Relaxed crystal structures

MnRh2Be (P4/mmm), relaxed in PBE:
{"group": "P4/mmm", "cell": {"a": 2.804, "c": 6.155}, "sites": [["Mn", "1a", 0, 0, 0], ["Be", "1b", 0, 0, 0.5], ["Rh", "2h", 0.5, 0.5, 0.277]]}

Mn3RhSi (P21), relaxed in PBE:
{"group": "P2_1", "cell": {"a": 6.399, "b": 6.321, "c": 6.405, "beta": 91.09}, "sites": [["Mn", "2a", 0.015, 0, 0.4395], ["Mn", "2a", 0.1107, 0.29, 0.2114], ["Mn", "2a", 0.2162, 0.5456, 0.9036], ["Mn", "2a", 0.308, 0.8497, 0.6787], ["Mn", "2a", 0.3257, 0.602, 0.324], ["Mn", "2a", 0.448, 0.25, 0.9803], ["Rh", "2a", 0.0641, 0.1657, 0.8136], ["Rh", "2a", 0.4369, 0.024, 0.3181], ["Si", "2a", 0.1873, 0.9091, 0.0596], ["Si", "2a", 0.3118, 0.2741, 0.5622]]}

Cr2RhPt (P4/mmm), relaxed in PBE:
{"group": "P4/mmm", "cell": {"a": 3.82, "c": 3.766}, "sites": [["Rh", "1a", 0, 0, 0], ["Pt", "1c", 0.5, 0.5, 0], ["Cr", "2e", 0, 0.5, 0.5]]}

Mn2RhIr (P4/mmm), relaxed in PBE:
{"group": "P4/mmm", "cell": {"a": 2.714, "c": 7.255}, "sites": [["Ir", "1a", 0, 0, 0], ["Rh", "1b", 0, 0, 0.5], ["Mn", "2h", 0.5, 0.5, 0.2503]]}

Mn3Rh2Ir2 (I4/mmm), relaxed in PBE:
{"group": "I4/mmm", "cell": {"a": 2.716, "c": 25.615}, "sites": [["Mn", "2a", 0, 0, 0], ["Mn", "4e", 0, 0, 0.1415], ["Rh", "4e", 0, 0, 0.4291], ["Ir", "4e", 0, 0, 0.289]]}
